Relaxed surfaces of CaMn2F6 (P42/mnm)

Miller indices refer to the conventional cell with roughly a = 5.1 Å, c = 10.3 Å. A slab's termination, or an adsorbate's site, needn't be the most stable one. Unless it was free, the lattice is the bulk crystal's, which may come from another functional.

A (110) slab (6 Ca, 36 F and 12 Mn atoms), relaxed in r2SCAN+U:
54
Lattice="7.0509 0 0 0 10.1635 0 0 0 24.8899" pbc="T T F"
F 0 0.003 7.646
F 0 3.314 7.608
F 0 6.854 7.608
Mn 0 1.694 8.793
F 2.201 1.807 8.794
F 4.849 1.807 8.794
F 2.202 8.357 8.793
F 4.849 8.357 8.793
Mn 0 8.474 8.794
Ca 3.525 0 8.903
Ca 0 5.084 8.855
F 2.272 5.082 8.893
F 4.779 5.082 8.893
Mn 3.525 3.396 9.015
Mn 3.525 6.768 9.015
F 0 0.002 10.216
F 0 3.284 10.353
F 0 6.885 10.353
F 3.525 3.3 11.059
F 3.525 6.855 11.059
F 3.525 10.16 11.098
Ca 0 -0.001 12.445
Mn 3.525 1.673 12.445
F 1.44 1.753 12.445
F 5.611 1.753 12.445
Mn 0 3.37 12.445
F 1.313 5.081 12.445
Ca 3.525 5.078 12.445
F 5.737 5.081 12.445
Mn 0 6.793 12.445
F 1.44 8.408 12.445
F 5.611 8.408 12.445
Mn 3.525 8.482 12.445
F 3.525 3.3 13.831
F 3.525 6.855 13.831
F 3.525 10.16 13.792
F 0 3.284 14.537
F 0 6.885 14.537
F 0 0.002 14.674
Mn 3.525 3.396 15.875
Mn 3.525 6.768 15.875
Ca 3.525 0 15.987
Ca 0 5.084 16.035
F 2.272 5.082 15.997
F 4.779 5.082 15.997
Mn 0 1.694 16.097
F 2.201 1.807 16.096
F 4.849 1.807 16.096
F 2.202 8.357 16.097
F 4.849 8.357 16.097
Mn 0 8.474 16.096
F 0 0.003 17.244
F 0 3.314 17.282
F 0 6.854 17.282

A (100) slab (6 Ca, 36 F and 12 Mn atoms), relaxed in r2SCAN+U:
54
Lattice="4.9857 0 0 0 10.1635 0 0 0 29.4777" pbc="T T F"
F 1.784 3.286 7.507
F 1.786 6.878 7.506
F 1.566 0 7.672
Mn 2.361 1.664 8.525
Ca 2.521 5.082 8.497
Mn 2.362 8.5 8.524
F 3.466 0.001 9.351
F 3.586 3.259 9.434
F 3.585 6.905 9.434
F 1.024 1.759 10.116
F 0.954 5.082 10.067
F 1.023 8.404 10.115
Ca 4.915 0 11.027
Mn 4.965 3.384 11.004
Mn 4.965 6.779 11.004
F 3.99 5.082 11.855
F 3.915 1.787 11.981
F 3.915 8.376 11.981
F 1.429 3.328 12.536
F 1.429 6.835 12.536
F 1.495 -0.001 12.619
Mn 2.449 1.703 13.492
Ca 2.473 5.081 13.503
Mn 2.45 8.459 13.492
F 3.408 -0.001 14.379
F 3.484 3.305 14.463
F 3.484 6.857 14.464
F 0.991 1.776 15.014
F 0.991 8.387 15.014
F 0.915 5.081 15.099
Ca 4.966 -0.001 15.975
Mn 4.942 3.377 15.985
Mn 4.942 6.785 15.985
F 3.922 1.753 16.942
F 3.988 5.081 16.859
F 3.922 8.409 16.942
F 1.422 3.294 17.497
F 1.422 6.869 17.497
F 1.498 0 17.622
Mn 2.472 1.698 18.474
Ca 2.422 5.082 18.451
Mn 2.472 8.466 18.474
F 3.447 0 19.41
F 3.516 3.323 19.362
F 3.517 6.841 19.362
F 1.092 1.824 20.044
F 1.093 8.341 20.044
F 0.973 5.082 20.127
Ca 0.028 0 20.98
Mn 4.855 3.419 20.953
Mn 4.854 6.746 20.953
F 4.059 5.082 21.806
F 4.279 1.797 21.971
F 4.277 8.368 21.97

A (103) slab (8 Ca, 48 F and 16 Mn atoms), relaxed in r2SCAN+U:
72
Lattice="4.9857 0 0 0 18.0835 0 0 0 25.2328" pbc="T T F"
F 3.821 8.02 7.641
F 3.658 17.062 7.641
F 4.246 2.069 7.677
F 3.233 11.111 7.677
F 3.497 5.024 7.833
F 3.981 14.066 7.833
Ca 2.648 0.745 8.398
Ca 4.831 9.787 8.398
Mn 4.909 3.747 8.542
Mn 2.591 6.698 8.507
Mn 2.569 12.789 8.542
Mn 4.887 15.74 8.507
F 0.963 5.537 9.145
F 1.53 14.579 9.145
F 1.606 2.633 9.247
F 0.886 11.674 9.247
F 1.489 8.467 9.261
F 1.004 17.509 9.261
F 3.48 0.921 10.459
F 4.089 3.834 10.472
F 3.329 6.951 10.458
F 3.998 9.962 10.459
F 3.389 12.876 10.472
F 4.15 15.993 10.458
Mn 2.486 2.686 11.21
Ca 0.045 5.743 11.236
Mn 2.423 8.739 11.189
Mn 0.007 11.728 11.21
Ca 2.448 14.785 11.236
Mn 0.07 17.78 11.189
F 0.941 1.475 11.951
F 1.67 4.479 12.049
F 1.552 10.517 11.951
F 0.823 13.521 12.049
F 0.93 7.594 12.139
F 1.563 16.636 12.139
F 3.423 8.748 13.093
F 4.055 17.79 13.093
F 3.315 2.821 13.184
F 4.163 11.863 13.184
F 4.045 5.826 13.282
F 3.434 14.867 13.282
Ca 4.941 1.557 13.997
Mn 2.5 4.615 14.023
Mn 4.916 7.603 14.044
Ca 2.538 10.599 13.997
Mn 4.979 13.657 14.023
Mn 2.562 16.645 14.044
F 1.656 0.349 14.775
F 0.896 3.467 14.761
F 1.506 6.38 14.774
F 0.836 9.391 14.775
F 1.597 12.508 14.761
F 0.987 15.422 14.774
F 3.379 4.668 15.986
F 3.981 7.875 15.972
F 4.1 13.71 15.986
F 3.497 16.916 15.972
F 4.023 1.764 16.088
F 3.456 10.805 16.088
Mn 2.394 0.602 16.726
Mn 0.076 3.553 16.691
Mn 0.098 9.644 16.726
Mn 2.417 12.595 16.691
Ca 2.338 6.555 16.835
Ca 0.155 15.597 16.835
F 1.489 2.277 17.4
F 1.004 11.318 17.4
F 0.739 5.231 17.555
F 1.328 8.322 17.592
F 1.753 14.273 17.555
F 1.165 17.364 17.592

A (101) slab (6 Ca, 36 F and 12 Mn atoms), relaxed in r2SCAN+U:
54
Lattice="4.9857 0 0 0 11.3205 0 0 0 27.3203" pbc="T T F"
F 1.767 2.151 7.457
F 0.726 7.812 7.457
F 3.946 4.466 7.687
F 3.533 10.126 7.687
Mn 2.544 0.437 7.906
Mn 4.935 6.097 7.906
Ca 2.533 3.476 9.076
F 1.466 5.467 9.131
Ca 4.946 9.136 9.076
F 1.027 11.127 9.131
F 3.596 1.49 9.363
F 3.883 7.151 9.363
F 0.989 2.759 10.586
F 1.504 8.42 10.586
Mn 0.031 0.825 10.734
Mn 2.462 6.485 10.734
F 3.521 4.613 10.814
F 3.957 10.273 10.814
F 1.516 0.107 11.998
F 0.977 5.767 11.998
Mn 0.013 3.88 12.151
Mn 2.48 9.54 12.151
F 4.106 1.953 12.286
F 3.372 7.613 12.286
F 1.496 3.305 13.559
F 0.997 8.965 13.559
Ca 2.493 1.269 13.66
Ca 0 6.93 13.66
F 3.989 4.894 13.761
F 3.49 10.554 13.761
F 0.88 0.585 15.034
F 1.613 6.245 15.034
Mn 2.506 4.319 15.169
Mn 4.973 9.979 15.169
F 3.47 2.431 15.322
F 4.009 8.092 15.322
F 1.029 3.585 16.507
F 1.464 9.245 16.507
Mn 4.955 1.712 16.586
Mn 2.524 7.372 16.586
F 3.482 5.438 16.734
F 3.997 11.099 16.734
F 1.389 1.047 17.958
F 1.103 6.707 17.958
F 3.958 2.731 18.19
Ca 0.04 4.721 18.244
F 3.52 8.391 18.19
Ca 2.452 10.382 18.244
Mn 2.442 2.1 19.414
Mn 0.051 7.76 19.414
F 1.452 3.73 19.634
F 1.041 9.39 19.634
F 3.22 0.385 19.863
F 4.259 6.045 19.863
